Relaxed point defects in Ba2BiInSe5 (Cmc21)

Each is one defect in a periodic cell, named by the atoms that it adds and removes. Nearby atoms may have rearranged, and its site needn't be the most stable one. Unless it was free, the lattice is the bulk crystal's, which may come from another functional.

Ba in place of one Se atom (Ba13Bi6In6Se29, charge +3, atomic moments summing to 0.5 μB), loosely relaxed in r2SCAN+rVV10:
54
Lattice="-6.4876 -9.544 0 6.4876 -9.544 0 0 0 13.2287" pbc="T T T"
Ba -2.047 -7.377 0.01
Se 0.025 -13.674 0.14
Se -2.013 -4.133 0.25
Se 2.21 -4.046 0.273
Ba 2.198 -7.216 0.445
Se -2.09 -10.395 1.713
Se 2.24 -10.376 1.728
Se 0.061 -0.865 1.731
Bi 2.217 -13.68 2.094
Bi -2.045 -13.6 2.13
Bi 0.052 -4.078 2.183
Se -4.233 -6.845 2.342
Se 4.465 -6.788 2.476
Se -0.027 -6.795 2.561
In 4.392 -10.657 3.191
In -4.259 -10.636 3.208
In 0.075 -10.62 3.192
Se 0.101 -13.125 4.163
Se -2.202 -3.586 4.195
Se 2.327 -3.604 4.202
Ba 0.132 -16.552 4.75
Ba -2.179 -7.127 4.944
Ba 2.243 -7.063 4.937
Se -4.35 -9.499 5.505
Se 0.047 -9.46 5.45
Se 4.48 -9.457 5.488
Ba 0.111 -2.414 6.355
Ba -2.074 -11.797 6.534
Ba 2.198 -11.72 6.504
Se -0.009 -5.545 6.822
Se 2.096 -14.981 6.932
Se -1.95 -15.198 6.972
Se -2.335 -8.695 8.165
Se 1.94 -8.746 8.231
Ba 5.211 -8.676 8.52
Bi 2.193 -5.379 8.745
Bi -2.086 -5.278 8.732
Bi 0.182 -14.831 8.897
Se 4.448 -12.079 8.936
Se -4.267 -12.226 8.972
Se 0.094 -12.178 9.068
In -0.301 -8.294 9.569
In -4.306 -8.333 9.825
In 2.627 -8.549 10.696
Se 0.026 -5.942 10.749
Se 2.377 -15.437 10.906
Se 4.039 -6.276 10.856
Ba -2.108 -11.994 11.548
Ba 0.119 -2.534 11.544
Ba 2.311 -12.154 11.605
Se 0.352 -9.451 11.862
Se 4.473 -9.707 11.96
Se -4.227 -9.604 12.048
Ba 0.042 -16.939 13.182

Ba in place of one Se atom (Ba13Bi6In6Se29, charge +1, atomic moments summing to 0.6 μB), loosely relaxed in r2SCAN+rVV10:
54
Lattice="-6.4876 -9.544 0 6.4876 -9.544 0 0 0 13.2287" pbc="T T T"
Se -0.004 -13.591 0.138
Se -2.077 -4.057 0.221
Se 2.086 -4.058 0.216
Se -2.164 -10.367 1.785
Se 2.145 -10.38 1.768
Se 0.006 -0.856 1.765
Bi -2.168 -13.58 2.031
Bi 2.161 -13.592 2.034
Bi 0 -4.142 2.138
Se -4.222 -6.787 2.303
Se 4.229 -6.778 2.299
Se -0.003 -6.855 2.473
In -4.336 -10.714 3.201
In 4.326 -10.732 3.164
In -0.003 -10.601 3.254
Se 0.01 -13.124 4.158
Se -2.274 -3.651 4.211
Se 2.288 -3.643 4.218
Ba 0.001 -16.362 4.401
Ba 2.19 -7.126 4.937
Ba -2.195 -7.138 4.951
Se 4.364 -9.515 5.412
Se -4.389 -9.511 5.463
Se 0.006 -9.49 5.542
Ba 0.006 -2.615 6.391
Ba -2.148 -11.784 6.595
Ba 2.162 -11.786 6.595
Se 0.005 -5.704 6.897
Se -1.978 -15.187 6.957
Se 1.98 -15.196 6.963
Ba -0.065 -17.904 7.403
Se -2.216 -8.741 8.543
Se 2.216 -8.747 8.525
Bi -2.166 -5.506 8.833
Bi 2.194 -5.511 8.825
Se -4.371 -12.275 8.943
Se 4.388 -12.254 8.946
Bi 0.042 -14.843 9.13
Se 0.005 -12.182 9.067
In 0.001 -8.464 9.865
In -4.459 -8.392 10.058
In 4.401 -8.429 10.1
Se 0.004 -5.928 10.814
Se -2.288 -15.359 10.995
Se 2.313 -15.311 10.995
Ba -2.221 -11.885 11.494
Ba 2.225 -11.887 11.507
Ba 0.008 -2.344 11.517
Se 0.002 -9.63 12.141
Se -4.296 -9.591 12.336
Se 4.297 -9.608 12.373
Ba 0.003 -16.875 13.191
Ba -2.093 -7.361 13.202
Ba 2.091 -7.352 13.211

Ba in place of one Se atom (Ba13Bi6In6Se29, charge -1, atomic moments summing to 0.7 μB), loosely relaxed in r2SCAN+rVV10:
54
Lattice="-6.4876 -9.544 0 6.4876 -9.544 0 0 0 13.2287" pbc="T T T"
Se -0.005 -13.621 0.166
Se 2.091 -4.058 0.247
Se -2.082 -4.049 0.262
Se -2.159 -10.405 1.729
Se 0.004 -0.89 1.724
Se 2.128 -10.375 1.757
Bi -2.173 -13.604 2.047
Bi 2.166 -13.592 2.052
Bi -0.007 -4.162 2.163
Se -4.227 -6.788 2.323
Se 4.211 -6.803 2.313
Se 0.009 -6.876 2.488
In -4.327 -10.748 3.145
In 4.325 -10.709 3.145
In -0.02 -10.583 3.241
Se 0.006 -13.095 4.183
Se 2.279 -3.658 4.237
Se -2.267 -3.619 4.231
Ba -0.012 -16.313 4.466
Ba -2.206 -7.087 5.023
Ba 2.199 -7.11 5.038
Se -4.345 -9.519 5.371
Se 4.396 -9.492 5.39
Se -0.022 -9.478 5.529
Ba 0.015 -2.559 6.43
Ba -2.156 -11.821 6.614
Ba 2.162 -11.743 6.634
Se 0.003 -5.627 6.912
Se -1.933 -15.23 7.015
Se 1.994 -15.147 6.973
Ba 0.068 -17.94 7.425
Se -2.33 -8.522 8.438
Se 2.159 -8.573 8.464
Se -4.372 -12.219 8.944
Bi -2.079 -5.497 8.94
Se 4.391 -12.167 8.952
Se -0.026 -11.912 9.024
Bi 2.141 -5.569 8.955
Bi 0.102 -15.085 9.223
In -0.089 -9.253 9.505
In 4.513 -8.64 9.974
In -4.543 -8.248 10.073
Se 0.012 -5.714 10.889
Se -2.271 -15.399 11.017
Se 2.407 -15.212 11.126
Ba -2.225 -11.956 11.479
Ba 2.192 -11.886 11.494
Ba 0.002 -2.332 11.483
Se -0.041 -9.587 12.07
Se -4.275 -9.575 12.306
Se 4.255 -9.633 12.401
Ba 2.082 -7.357 13.108
Ba -0.022 -16.911 13.184
Ba -2.078 -7.351 13.17

Ba in place of one In atom (Ba13Bi6In5Se30, charge -1), relaxed in r2SCAN+rVV10:
54
Lattice="-6.4876 -9.544 0 6.4876 -9.544 0 0 0 13.2287" pbc="T T T"
Ba -0.002 -16.912 0.039
Se -2.123 -4.24 0.24
Se 2.113 -4.241 0.24
Se -0.004 -13.614 0.292
Se -2.641 -10.585 1.425
Se 2.635 -10.58 1.434
Se -0.002 -1.001 1.694
Bi -0.006 -4.184 2.123
Bi -2.165 -13.656 2.227
Bi 2.153 -13.652 2.228
Se 0.001 -6.977 2.446
Se -4.305 -6.868 2.464
Se 4.304 -6.873 2.463
Ba -0.006 -10.291 2.87
In -4.417 -10.712 3.219
In 4.413 -10.711 3.223
Se -0.003 -13.231 4.278
Se -2.153 -3.623 4.281
Se 2.152 -3.622 4.28
Ba -0.001 -16.564 4.942
Ba -2.149 -7.071 5.039
Ba 2.148 -7.071 5.036
Se -4.325 -9.467 5.435
Se 4.332 -9.466 5.439
Se 0.005 -9.376 5.785
Ba -2.135 -11.666 6.614
Ba 2.138 -11.665 6.616
Ba 0.001 -2.13 6.62
Se -2.174 -14.941 6.899
Se 2.182 -14.94 6.898
Se 0.005 -5.371 6.907
Se 0.002 -18.102 8.222
Se -2.19 -8.629 8.359
Se 2.195 -8.63 8.362
Bi 0.006 -14.901 8.809
Bi -2.16 -5.392 8.812
Bi 2.169 -5.389 8.811
Se -4.332 -12.206 9.059
Se 0 -12.186 9.098
Se 4.33 -12.209 9.06
In -4.38 -8.367 9.761
In 0.001 -8.445 9.809
In 4.385 -8.367 9.761
Se -2.124 -15.459 10.871
Se 2.138 -15.458 10.87
Se 0.006 -6.004 10.872
Ba -2.214 -12.021 11.587
Ba 2.211 -12.019 11.589
Ba -0.001 -2.507 11.571
Se -4.418 -9.593 11.962
Se 4.408 -9.595 11.961
Se -0.005 -9.656 12.082
Ba -2.218 -7.465 13.211
Ba 2.216 -7.465 13.212

Bi in place of one Se atom (Ba12Bi7In6Se29, charge -1), loosely relaxed in r2SCAN+rVV10:
54
Lattice="-6.4876 -9.544 0 6.4876 -9.544 0 0 0 13.2287" pbc="T T T"
Se -0.002 -13.649 0.208
Se -2.146 -4.08 0.222
Se 2.142 -4.079 0.221
Se -2.14 -10.412 1.732
Se 2.145 -10.413 1.728
Se -0.001 -0.869 1.733
Bi -2.162 -13.643 2.117
Bi 2.155 -13.645 2.119
Bi -0.004 -4.107 2.136
Se -4.317 -6.83 2.399
Se -0.001 -6.83 2.442
Se 4.317 -6.829 2.398
In -4.312 -10.652 3.189
In 0.002 -10.651 3.22
In 4.31 -10.653 3.189
Se 0.002 -13.13 4.214
Se -2.193 -3.592 4.205
Se 2.197 -3.59 4.205
Ba -0.003 -16.56 4.864
Ba -2.177 -7.085 4.942
Ba 2.172 -7.085 4.941
Se -4.353 -9.463 5.438
Se 4.353 -9.464 5.437
Se 0 -9.452 5.461
Ba 0 -2.33 6.485
Ba -2.16 -11.675 6.644
Ba 2.159 -11.672 6.645
Se -2.163 -14.947 6.847
Se 2.171 -14.94 6.836
Se 0.005 -5.535 6.868
Bi 0.007 -18.266 8.113
Se -2.129 -8.679 8.424
Se 2.139 -8.668 8.426
Bi 0.008 -15.113 8.757
Bi -2.191 -5.459 8.798
Bi 2.194 -5.451 8.798
Se -4.368 -12.25 9.008
Se 4.357 -12.263 9.013
Se -0.003 -12.218 9.019
In -4.316 -8.467 9.907
In 0.003 -8.452 9.868
In 4.326 -8.461 9.905
Se 2.207 -15.454 10.89
Se -2.195 -15.449 10.885
Se 0.004 -5.942 10.853
Ba -2.157 -11.991 11.475
Ba 2.154 -11.995 11.478
Ba -0.002 -2.375 11.512
Se -0.004 -9.625 12.13
Se -4.27 -9.622 12.206
Se 4.26 -9.622 12.199
Ba -0.002 -16.928 13.185
Ba -2.142 -7.356 13.209
Ba 2.139 -7.353 13.209

Bi in place of one Ba atom (Ba11Bi7In6Se30, charge +1), relaxed in r2SCAN+rVV10:
54
Lattice="-6.4876 -9.544 0 6.4876 -9.544 0 0 0 13.2287" pbc="T T T"
Bi -0.142 -16.549 0.003
Se 0.001 -13.706 0.173
Se -2.188 -4.11 0.228
Se 2.146 -4.118 0.216
Se -2.168 -10.476 1.738
Se 2.135 -10.444 1.733
Se -0.014 -0.893 1.702
Bi -2.205 -13.61 2.134
Bi -0.031 -4.123 2.121
Bi 2.163 -13.657 2.159
Se -4.518 -6.87 2.25
Se 4.478 -6.887 2.187
Se -0.03 -6.865 2.407
In -4.367 -10.685 3.191
In 4.324 -10.68 3.184
In -0.01 -10.645 3.243
Se -0.026 -13.136 4.215
Se -2.189 -3.624 4.216
Se 2.192 -3.638 4.2
Ba -0.022 -16.622 4.931
Ba -2.202 -7.099 4.898
Ba 2.155 -7.081 4.875
Se -4.344 -9.471 5.43
Se 4.303 -9.453 5.419
Se -0.018 -9.437 5.487
Ba -2.181 -11.717 6.615
Ba 2.145 -11.691 6.613
Ba -0.02 -2.144 6.608
Se -2.21 -15.007 6.89
Se 2.16 -14.977 6.852
Se 0.033 -5.446 6.873
Se -0.011 -18.204 8.347
Se -2.2 -8.672 8.389
Se 2.185 -8.668 8.446
Bi 0.013 -14.951 8.78
Bi -2.205 -5.419 8.81
Bi 2.093 -5.421 8.757
Se -4.365 -12.236 9.032
Se 4.313 -12.229 9.042
Se -0.012 -12.228 9.052
In -4.373 -8.44 9.869
In -0.03 -8.445 9.854
In 4.374 -8.42 9.898
Se 2.129 -15.476 10.859
Se -0.052 -5.961 10.854
Se -1.985 -15.526 11.009
Ba -2.223 -11.952 11.51
Ba 2.191 -11.917 11.53
Ba -0.015 -2.433 11.553
Se -0.04 -9.636 12.111
Se -4.445 -9.55 12.148
Se 4.425 -9.525 12.193
Ba -2.228 -7.389 13.198
Ba 2.122 -7.392 13.183

In in place of one Se atom (Ba12Bi6In7Se29, charge +1), relaxed in r2SCAN+rVV10:
54
Lattice="-6.4876 -9.544 0 6.4876 -9.544 0 0 0 13.2287" pbc="T T T"
Se 0 -13.085 0.127
In -0.015 -10.205 0.101
Se -2.175 -3.967 0.179
Se 2.174 -3.973 0.177
Se 0.001 -0.752 1.717
Se -2.184 -10.102 1.974
Se 2.171 -10.094 1.957
Bi -2.224 -13.467 2.14
Bi 2.214 -13.461 2.14
Bi -0.003 -4.041 2.077
Se 0.001 -6.758 2.307
Se -4.384 -6.627 2.32
Se 4.388 -6.632 2.318
In -4.442 -10.569 3.283
In 4.429 -10.566 3.268
In -0.003 -10.519 3.436
Se 0 -13.047 4.195
Se -2.161 -3.567 4.155
Se 2.161 -3.569 4.158
Ba -2.184 -7.127 4.791
Ba 2.179 -7.124 4.788
Ba -0.003 -16.577 4.867
Se -4.363 -9.419 5.542
Se 4.36 -9.419 5.53
Se 0 -9.384 5.678
Ba -2.206 -11.732 6.58
Ba 2.211 -11.727 6.577
Ba -0.002 -2.202 6.554
Se 0.006 -5.525 6.745
Se -2.208 -15.043 6.795
Se 2.219 -15.04 6.794
Se 0.016 -18.33 8.434
Se -2.153 -8.843 8.468
Se 2.191 -8.824 8.458
Bi 0.014 -15.079 8.652
Bi -2.063 -5.658 8.708
Bi 2.089 -5.656 8.703
Se -4.435 -12.424 8.928
Se 4.434 -12.43 8.933
Se 0.005 -12.328 8.913
In -4.299 -8.514 9.858
In 4.329 -8.509 9.858
In 0.024 -9.034 10.172
Se -2.126 -15.515 10.78
Se 2.136 -15.517 10.779
Se 0.003 -6.236 10.849
Ba -2.279 -12.128 11.171
Ba 2.283 -12.119 11.183
Ba 0.003 -2.397 11.464
Se -4.225 -9.645 12.15
Se 4.234 -9.64 12.148
Ba 0.002 -16.851 13.107
Ba -2.216 -7.2 13.164
Ba 2.219 -7.203 13.166

In in place of one Se atom (Ba12Bi6In7Se29, charge +3), relaxed in r2SCAN+rVV10:
54
Lattice="-6.4876 -9.544 0 6.4876 -9.544 0 0 0 13.2287" pbc="T T T"
In -0.014 -10.429 0.149
Se -0.002 -13.267 0.236
Se -2.167 -4.023 0.241
Se 2.161 -4.024 0.242
Se -0.001 -0.847 1.691
Se -2.113 -10.138 2.024
Se 2.104 -10.135 2.012
Bi -0.006 -4.143 2.129
Bi -2.212 -13.57 2.216
Bi 2.204 -13.574 2.216
Se 0.002 -6.85 2.38
Se -4.366 -6.721 2.392
Se 4.373 -6.717 2.393
In -4.444 -10.689 3.27
In 4.433 -10.686 3.262
In -0.003 -10.612 3.542
Se -2.162 -3.629 4.226
Se 2.159 -3.629 4.227
Se -0.001 -13.125 4.267
Ba 0.001 -16.646 4.918
Ba -2.195 -7.165 4.867
Ba 2.194 -7.161 4.865
Se -4.376 -9.496 5.495
Se 4.378 -9.495 5.49
Se 0.003 -9.413 5.748
Ba -2.183 -11.731 6.604
Ba 2.188 -11.728 6.605
Ba -0.001 -2.276 6.576
Se -2.161 -14.988 6.825
Se 2.172 -14.987 6.826
Se 0.003 -5.772 7.023
Se -2.324 -8.804 8.323
Se 2.331 -8.802 8.322
Se 0.004 -18.323 8.454
Bi 0.008 -15.001 8.729
Bi -2.33 -5.435 8.803
Bi 2.344 -5.436 8.8
In 0.003 -7.901 8.933
Se -4.394 -12.291 8.98
Se 0 -12.269 9.024
Se 4.388 -12.291 8.982
In -4.353 -8.483 9.925
In 4.359 -8.482 9.925
Se -2.092 -15.501 10.863
Se 2.099 -15.503 10.866
Se 0.006 -6.21 10.903
Ba -2.286 -12.154 11.309
Ba 2.28 -12.149 11.321
Ba 0 -2.389 11.557
Se -4.205 -9.645 12.183
Se 4.204 -9.642 12.183
Ba 0.001 -16.9 13.217
Ba -2.195 -7.257 13.215
Ba 2.199 -7.254 13.223

In in place of one Se atom (Ba12Bi6In7Se29, charge +5), loosely relaxed in r2SCAN+rVV10:
54
Lattice="-6.4876 -9.544 0 6.4876 -9.544 0 0 0 13.2287" pbc="T T T"
Se -0.002 -13.651 0.046
Se -2.115 -4.068 0.168
Se 2.104 -4.066 0.169
Se 2.034 -10.3 1.65
Se -2.027 -10.285 1.663
Se 0.001 -0.986 1.666
In -0.002 -12.005 1.962
Bi -0.01 -3.888 2.047
Bi -2.475 -13.953 2.208
Bi 2.461 -13.961 2.209
Se 0.003 -6.756 2.332
Se -4.205 -7.057 2.387
Se 4.227 -7.047 2.392
In 0.009 -9.196 3.056
In -4.291 -10.616 3.178
In 4.288 -10.621 3.172
Se 0.001 -13.248 4.181
Se -2.171 -3.593 4.159
Se 2.166 -3.587 4.159
Ba 0.003 -16.651 4.925
Ba -2.227 -7.011 5.094
Ba 2.233 -7.003 5.091
Se -4.323 -9.49 5.419
Se 4.327 -9.49 5.41
Se 0.006 -9.356 5.536
Ba -2.111 -11.676 6.509
Ba 2.117 -11.673 6.512
Ba 0 -2.186 6.609
Se -2.094 -14.898 6.84
Se 2.111 -14.894 6.84
Se 0.004 -5.584 7.035
Se -2.289 -8.726 8.23
Se 2.306 -8.723 8.223
Se 0.007 -18.221 8.325
Bi 0.01 -14.875 8.77
In 0.009 -7.752 8.834
Bi -2.371 -5.309 8.81
Bi 2.392 -5.306 8.807
Se -4.283 -12.174 8.959
Se 4.28 -12.175 8.959
Se 0 -12.143 9.029
In -4.352 -8.413 9.803
In 4.363 -8.409 9.803
Se -2.106 -15.463 10.86
Se 2.118 -15.469 10.862
Se 0.013 -6.139 10.858
Ba -2.208 -12.028 11.402
Ba 2.205 -12.029 11.406
Ba -0.001 -2.386 11.385
Se 4.254 -9.617 12.049
Se -4.259 -9.62 12.052
Ba -2.161 -7.309 13.039
Ba 2.172 -7.303 13.054
Ba 0.004 -17.01 13.176

In in place of one Se atom (Ba12Bi6In7Se29, charge -1), relaxed in r2SCAN+rVV10:
54
Lattice="-6.4876 -9.544 0 6.4876 -9.544 0 0 0 13.2287" pbc="T T T"
Se -0.009 -13.61 0.167
Se -2.119 -4.086 0.238
Se 2.115 -4.078 0.234
Se -2.162 -10.413 1.729
Se 2.164 -10.415 1.72
Se -0.005 -0.869 1.752
Bi -2.149 -13.637 2.094
Bi 2.136 -13.647 2.093
Bi -0.004 -4.12 2.141
Se -4.319 -6.836 2.398
Se 4.311 -6.83 2.397
Se -0.001 -6.842 2.466
In 0.002 -10.659 3.186
In -4.322 -10.635 3.227
In 4.312 -10.64 3.222
Se 0.001 -13.14 4.191
Se -2.274 -3.61 4.199
Se 2.273 -3.605 4.205
Ba -0.009 -16.543 4.823
Ba -2.197 -7.121 4.985
Ba 2.187 -7.115 4.986
Se -0.002 -9.494 5.439
Se -4.427 -9.486 5.517
Se 4.414 -9.485 5.505
Ba -0.007 -2.496 6.339
Ba 2.16 -11.71 6.649
Ba -2.168 -11.716 6.651
Se -2.092 -15.03 6.918
Se 2.101 -15.025 6.91
Se -0.004 -5.616 6.876
In 0.053 -18.889 8.243
Se -2.086 -8.685 8.399
Se 2.121 -8.63 8.387
Bi -2.171 -5.439 8.818
Bi 2.185 -5.426 8.83
Bi 0.014 -15.076 8.947
Se -4.428 -12.206 8.969
Se 4.394 -12.24 8.976
Se -0.002 -12.282 9.051
In 4.409 -8.277 9.743
In 0.016 -8.397 9.839
In -4.357 -8.255 9.763
Se -2.276 -15.305 10.939
Se 0.005 -5.906 10.859
Se 2.28 -15.302 10.965
Ba -2.204 -11.901 11.474
Ba 2.196 -11.913 11.488
Ba -0.005 -2.373 11.559
Se -0.001 -9.595 12.099
Se -4.323 -9.534 12.087
Se 4.302 -9.539 12.077
Ba -0.006 -16.903 13.16
Ba -2.15 -7.374 13.213
Ba 2.15 -7.366 13.208

In in place of one Se atom (Ba12Bi6In7Se29, charge -3), relaxed in r2SCAN+rVV10:
54
Lattice="-6.4876 -9.544 0 6.4876 -9.544 0 0 0 13.2287" pbc="T T T"
Se -0.005 -13.69 0.239
Se -2.151 -4.077 0.273
Se 2.153 -4.073 0.278
Se -2.088 -10.449 1.688
Se 2.1 -10.441 1.668
Se -0.003 -0.879 1.712
Bi -2.168 -13.637 2.148
Bi 2.167 -13.643 2.143
Bi 0 -4.074 2.175
Se -4.297 -6.841 2.399
Se 4.296 -6.839 2.395
Se 0.003 -6.81 2.464
In 0.009 -10.658 3.197
In -4.292 -10.565 3.164
In 4.288 -10.569 3.158
Se -2.197 -3.545 4.221
Se 2.196 -3.544 4.229
Se 0.01 -13.106 4.264
Ba -0.006 -16.471 4.882
Ba -2.189 -7.055 5.006
Ba 2.185 -7.047 5.01
Se 0.005 -9.445 5.434
Se 4.431 -9.427 5.445
Se -4.44 -9.425 5.454
Ba -0.001 -2.306 6.528
Ba -2.201 -11.634 6.633
Ba 2.205 -11.637 6.631
Se -2.176 -14.901 6.87
Se 2.188 -14.905 6.858
Se -0.002 -5.499 6.896
In 0.001 -18.258 7.998
Se -2.153 -8.515 8.365
Se 2.147 -8.523 8.366
Bi 0.018 -15.349 8.69
Bi -2.12 -5.49 8.939
Bi 2.123 -5.482 8.933
Se -4.344 -12.202 9.039
Se 4.339 -12.214 9.041
Se -0.001 -11.967 9
In -0.006 -9.351 9.498
In 4.429 -8.566 9.845
In -4.438 -8.597 9.855
Se -2.243 -15.461 10.939
Se 0.005 -5.71 10.917
Se 2.251 -15.465 10.953
Ba -2.16 -12.044 11.525
Ba 2.161 -12.046 11.522
Ba 0 -2.358 11.516
Se -0.004 -9.59 12.049
Se 4.219 -9.644 12.241
Se -4.224 -9.65 12.262
Ba -0.001 -16.964 13.145
Ba -2.117 -7.345 13.129
Ba 2.115 -7.339 13.124

In in place of one Se atom (Ba12Bi6In7Se29, charge +2, atomic moments summing to 0.6 μB), relaxed in r2SCAN+rVV10:
54
Lattice="-6.4876 -9.544 0 6.4876 -9.544 0 0 0 13.2287" pbc="T T T"
Se 0 -13.112 0.11
In -0.011 -10.317 0.051
Se -2.159 -3.962 0.183
Se 2.158 -3.963 0.185
Se 0.002 -0.755 1.701
Se -2.116 -10.076 1.95
Se 2.105 -10.071 1.941
Bi -2.214 -13.476 2.145
Bi 2.208 -13.478 2.143
Bi -0.004 -4.049 2.071
Se 0.003 -6.763 2.297
Se -4.39 -6.631 2.327
Se 4.398 -6.631 2.326
In 4.412 -10.577 3.24
In -4.419 -10.58 3.252
In -0.004 -10.527 3.485
Se -2.19 -3.549 4.149
Se 0.003 -13.062 4.199
Se 2.191 -3.552 4.152
Ba -2.17 -7.113 4.778
Ba 2.169 -7.107 4.776
Ba 0 -16.581 4.88
Se -4.337 -9.42 5.504
Se 4.34 -9.417 5.494
Se 0.004 -9.378 5.71
Ba -0.001 -2.191 6.533
Ba -2.2 -11.745 6.587
Ba 2.208 -11.737 6.588
Se 0.005 -5.514 6.737
Se -2.215 -15.053 6.806
Se 2.225 -15.049 6.805
Se 0.009 -18.314 8.43
Se -2.147 -8.889 8.517
Se 2.169 -8.878 8.514
Bi 0.014 -15.071 8.678
Bi -2.082 -5.626 8.682
Bi 2.104 -5.627 8.678
Se -4.451 -12.421 8.917
Se 4.452 -12.424 8.923
Se 0.004 -12.315 8.94
In -4.318 -8.514 9.884
In 4.337 -8.508 9.885
In 0.012 -8.864 10.12
Se -2.12 -15.518 10.78
Se 2.131 -15.521 10.779
Se 0.003 -6.25 10.87
Ba -2.313 -12.163 11.165
Ba 2.315 -12.154 11.177
Ba 0.004 -2.366 11.474
Se -4.211 -9.649 12.167
Se 4.218 -9.645 12.167
Ba 0.004 -16.865 13.113
Ba -2.227 -7.189 13.174
Ba 2.235 -7.187 13.177

In in place of one Se atom (Ba12Bi6In7Se29, charge -2, atomic moments summing to 0.6 μB), loosely relaxed in r2SCAN+rVV10:
54
Lattice="-6.4876 -9.544 0 6.4876 -9.544 0 0 0 13.2287" pbc="T T T"
Se -0.002 -13.683 0.259
Se -2.166 -4.088 0.265
Se 2.163 -4.083 0.271
Se 2.151 -10.385 1.746
Se -0.001 -0.834 1.737
Se -2.143 -10.39 1.757
Bi -2.174 -13.63 2.164
Bi 2.171 -13.628 2.161
Bi -0.003 -4.088 2.166
Se -4.297 -6.826 2.385
Se 0 -6.81 2.435
Se 4.296 -6.828 2.383
In -4.337 -10.564 3.231
In 0.005 -10.624 3.213
In 4.335 -10.562 3.232
Se -2.168 -3.525 4.232
Se 2.168 -3.526 4.233
Se 0.005 -13.08 4.253
Ba -0.003 -16.443 4.845
Ba -2.182 -7.058 4.968
Ba 2.177 -7.053 4.971
Se -4.447 -9.4 5.522
Se 0.004 -9.429 5.457
Se 4.448 -9.398 5.523
Ba -2.193 -11.621 6.637
Ba 2.198 -11.624 6.634
Ba 0.003 -2.309 6.586
Se -2.198 -14.879 6.813
Se 2.207 -14.88 6.802
Se -0.001 -5.493 6.872
In 0 -18.113 8.098
Se -2.103 -8.519 8.345
Se 2.104 -8.537 8.351
Bi 0.013 -15.225 8.611
Bi -2.116 -5.494 8.905
Bi 2.123 -5.491 8.905
Se -0.001 -11.959 9.021
Se -4.33 -12.203 9.054
Se 4.329 -12.211 9.053
In -0.004 -9.343 9.57
In -4.333 -8.721 9.804
In 4.333 -8.687 9.809
Se -2.188 -15.552 10.842
Se 2.189 -15.562 10.846
Se 0.003 -5.755 10.885
Ba -2.155 -12.083 11.541
Ba 2.156 -12.091 11.533
Ba -0.001 -2.409 11.528
Se -0.003 -9.622 12.11
Se -4.227 -9.68 12.227
Se 4.219 -9.675 12.219
Ba 0 -16.962 13.121
Ba -2.135 -7.347 13.111
Ba 2.129 -7.341 13.11

In in place of one Ba atom (Ba11Bi6In7Se30, charge +1), relaxed in r2SCAN+rVV10:
54
Lattice="-6.4876 -9.544 0 6.4876 -9.544 0 0 0 13.2287" pbc="T T T"
Se 0 -13.908 0.043
Se -2.173 -4.085 0.23
Se 2.169 -4.083 0.228
In 0 -17.644 0.65
Se -2.134 -10.499 1.694
Se 2.136 -10.502 1.689
Se 0.003 -1.008 1.824
Bi -2.048 -13.716 2.011
Bi 2.037 -13.715 2.009
Se -4.516 -6.996 2.231
Se 4.515 -6.994 2.232
Bi -0.002 -4.209 2.175
Se -0.004 -6.918 2.382
In -4.235 -10.758 3.238
In 4.234 -10.757 3.239
In 0.001 -10.676 3.22
Se 0.001 -13.172 4.158
Se -2.2 -3.672 4.186
Se 2.21 -3.677 4.183
Ba -2.184 -7.109 4.906
Ba 2.179 -7.102 4.901
Ba -0.006 -16.675 4.979
Se -4.315 -9.509 5.452
Se 0.001 -9.474 5.464
Se 4.312 -9.508 5.451
Ba -2.161 -11.726 6.619
Ba 2.158 -11.725 6.62
Ba -0.002 -2.243 6.569
Se -2.141 -14.988 6.825
Se 2.145 -14.987 6.822
Se 0.001 -5.51 6.774
Se 0.005 -18.204 8.361
Se -2.22 -8.724 8.477
Se 2.228 -8.727 8.487
Bi 0.006 -14.919 8.769
Bi -2.168 -5.422 8.755
Bi 2.179 -5.419 8.756
Se -4.34 -12.22 9.035
Se 4.333 -12.221 9.037
Se -0.002 -12.197 9.057
In 0.001 -8.423 9.849
In -4.407 -8.306 9.9
In 4.419 -8.304 9.902
Se -2.228 -15.37 10.786
Se 2.233 -15.372 10.786
Se 0.004 -5.937 10.812
Ba -2.196 -11.923 11.523
Ba 2.193 -11.924 11.525
Ba -0.001 -2.507 11.515
Se -0.004 -9.595 12.122
Se -4.574 -9.422 12.227
Se 4.571 -9.416 12.232
Ba -2.198 -7.328 13.147
Ba 2.194 -7.328 13.151
